Relaxed point defects in BeSiAs2 (Pca21)

Each is one defect in a periodic cell, named by the atoms that it adds and removes. Nearby atoms may have rearranged, and its site needn't be the most stable one. Unless it was free, the lattice is the bulk crystal's, which may come from another functional.

One interstitial H atom (As32Be16HSi16, charge +1), loosely relaxed in r2SCAN:
65
Lattice="6.5049 -7.5331 0 -6.5049 -7.5331 0 0 0 -12.3586" pbc="T T T"
Be -0.526 -14.116 -12.352
Be -3.776 -8.478 -12.357
Be 2.73 -8.475 -12.351
Be -0.52 -6.587 -12.357
As -0.576 -14.044 -10.089
As -3.822 -8.537 -10.09
As 2.681 -8.533 -10.081
As -0.565 -6.533 -10.086
As -0.501 -10.421 -9.987
As -3.781 -4.636 -9.992
As 2.749 -4.628 -9.983
As -0.509 -2.886 -9.973
Be -1.626 -12.233 -9.263
Be 1.624 -10.348 -9.264
Si -1.621 -8.481 -9.273
Si 4.881 -8.46 -9.265
Si -4.882 -6.595 -9.279
Si 1.64 -6.579 -9.266
Be -1.659 -4.745 -9.335
Be 1.629 -2.822 -9.266
As -1.513 -4.519 -7.074
As -1.638 -12.292 -7.015
As 1.599 -10.264 -7.016
As 1.654 -2.701 -7.018
As -1.546 -8.41 -6.911
As 4.933 -8.333 -6.905
As -4.879 -6.643 -6.921
As 1.682 -6.642 -6.907
Si 0.562 -12.212 -6.163
Si -2.657 -10.353 -6.17
Be 0.552 -8.452 -6.158
Be 3.794 -6.548 -6.161
Si 0.683 -4.648 -6.153
Be 0.53 -0.937 -6.162
Si 3.782 -10.225 -6.146
Be -2.876 -6.872 -6.085
H -2.045 -5.509 -6.051
As 0.585 -8.534 -3.9
As -2.687 -6.545 -3.865
As 3.837 -6.517 -3.896
As 0.576 -1.008 -3.902
As 0.522 -12.161 -3.794
As -2.729 -10.424 -3.797
As 3.771 -10.41 -3.791
As 0.526 -4.63 -3.794
Be -1.609 -12.237 -3.076
Be 1.639 -10.346 -3.072
Si -1.608 -8.491 -3.06
Si 4.888 -8.461 -3.064
Si -4.9 -6.591 -3.065
Si 1.637 -6.59 -3.071
Be -1.613 -4.703 -3.096
Be 1.644 -2.81 -3.072
As -1.589 -12.311 -0.833
As 1.664 -10.279 -0.828
As -1.59 -4.782 -0.839
As 1.666 -2.754 -0.826
As -1.656 -8.401 -0.709
As 4.847 -8.399 -0.707
As -4.913 -6.665 -0.713
As 1.597 -6.662 -0.717
Si -0.547 -10.362 -0.004
Si -3.803 -4.701 -0.015
Si 2.708 -4.704 -0.001
Si -0.548 -2.831 -0.007

One interstitial H atom (As32Be16HSi16, charge -1), loosely relaxed in r2SCAN:
65
Lattice="6.5049 -7.5331 0 -6.5049 -7.5331 0 0 0 -12.3586" pbc="T T T"
Si -3.568 -4.365 -12.216
H 3.687 -10.68 -11.608
As -0.579 -14.1 -10.089
As -3.826 -8.572 -10.097
As 2.668 -8.595 -10.112
As -0.572 -6.55 -10.092
As -0.515 -10.453 -10.007
As 2.743 -4.671 -9.999
As -0.489 -2.934 -9.996
As -3.782 -4.703 -9.901
Be -1.634 -12.279 -9.279
Be 1.614 -10.404 -9.25
Si -1.626 -8.506 -9.276
Si 4.875 -8.529 -9.285
Si 1.636 -6.634 -9.281
Be 1.633 -2.859 -9.266
Si -4.893 -6.65 -9.243
Be -1.635 -4.739 -9.246
As -1.658 -12.342 -7.026
As 1.588 -10.311 -7.002
As -1.649 -4.813 -7.006
As 1.602 -2.778 -7.015
As -1.59 -8.425 -6.912
As 4.917 -8.435 -6.916
As -4.856 -6.706 -6.889
As 1.668 -6.691 -6.918
Si 0.549 -12.273 -6.179
Si -2.691 -10.388 -6.186
Si 3.807 -10.39 -6.185
Be 0.524 -8.499 -6.181
Be -2.734 -6.625 -6.172
Be 3.783 -6.624 -6.182
Si 0.566 -4.734 -6.188
Be 0.525 -0.98 -6.157
As 0.571 -8.544 -3.92
As -2.689 -6.545 -3.913
As 3.837 -6.546 -3.914
As 0.586 -1.014 -3.894
As 0.518 -12.194 -3.81
As -2.729 -10.436 -3.807
As 3.771 -10.441 -3.807
As 0.536 -4.65 -3.817
Be -1.611 -12.257 -3.085
Be 1.623 -10.365 -3.108
Si -1.625 -8.477 -3.077
Si 4.892 -8.492 -3.072
Si 1.635 -6.604 -3.085
Be -1.599 -4.739 -3.116
Be 1.646 -2.826 -3.073
Si -4.875 -6.597 -3.017
As 1.612 -10.231 -0.885
As -1.511 -4.839 -0.896
As -1.588 -12.336 -0.836
As 1.673 -2.714 -0.827
As -1.675 -8.4 -0.718
As 4.859 -8.412 -0.722
As 1.618 -6.653 -0.73
As -4.834 -6.51 -0.679
Be -0.468 -14.133 -0.013
Si -0.563 -10.367 -0.033
Be 2.728 -8.475 -0.028
Be -3.801 -8.408 -0.013
Be -0.495 -6.617 -0.009
Si 2.707 -4.683 -0.025
Si -0.557 -2.87 -0.022

One interstitial H atom (As32Be16HSi16, atomic moments summing to 0.5 μB), loosely relaxed in r2SCAN:
65
Lattice="6.5049 -7.5331 0 -6.5049 -7.5331 0 0 0 -12.3586" pbc="T T T"
As -0.58 -14.045 -10.131
As -3.815 -8.542 -10.127
As 2.686 -8.542 -10.122
As -0.564 -6.517 -10.12
As -0.509 -10.412 -10.01
As -3.762 -4.635 -10.026
As 2.744 -4.637 -10.024
As -0.501 -2.877 -10.03
Be -1.632 -12.232 -9.297
Be 1.622 -10.356 -9.294
Si -1.622 -8.457 -9.278
Si 4.887 -8.467 -9.298
Si -4.881 -6.595 -9.33
Si 1.637 -6.593 -9.298
Be -1.623 -4.7 -9.328
Be 1.626 -2.824 -9.301
As -1.665 -12.286 -7.052
As -1.615 -4.736 -7.084
As 1.607 -2.742 -7.052
As 1.594 -10.284 -7.048
As -4.89 -6.672 -6.982
As 4.919 -8.375 -6.939
As -1.613 -8.343 -6.911
As 1.674 -6.665 -6.938
Si 0.548 -12.239 -6.227
Si -2.694 -10.333 -6.218
Si 3.815 -10.347 -6.232
Be 0.522 -8.468 -6.208
Be 3.785 -6.57 -6.208
Be -2.796 -6.427 -6.161
Si 0.58 -4.7 -6.227
Be 0.523 -0.962 -6.208
H -3.57 -5.263 -5.484
As 3.783 -10.43 -3.854
As 0.595 -8.55 -3.943
As -2.649 -6.526 -3.881
As 3.839 -6.523 -3.938
As 0.591 -1.012 -3.944
As 0.524 -12.178 -3.847
As -2.724 -10.425 -3.843
As 0.531 -4.64 -3.849
Be -1.609 -12.243 -3.118
Be 1.655 -10.365 -3.124
Si -1.596 -8.5 -3.096
Si 4.891 -8.478 -3.124
Si -4.872 -6.593 -3.11
Si 1.637 -6.595 -3.119
Be -1.593 -4.695 -3.109
Be 1.653 -2.825 -3.121
As -1.582 -12.311 -0.869
As 1.671 -10.291 -0.872
As -1.576 -4.778 -0.865
As 1.674 -2.756 -0.874
As 4.853 -8.402 -0.764
As -4.905 -6.67 -0.754
As 1.604 -6.669 -0.761
As -1.645 -8.404 -0.741
Be -0.522 -14.122 -0.036
Si -0.538 -10.363 -0.032
Be -3.766 -8.484 -0.034
Be 2.738 -8.483 -0.033
Be -0.51 -6.588 -0.026
Si -3.792 -4.707 -0.045
Si 2.71 -4.708 -0.043
Si -0.537 -2.822 -0.047
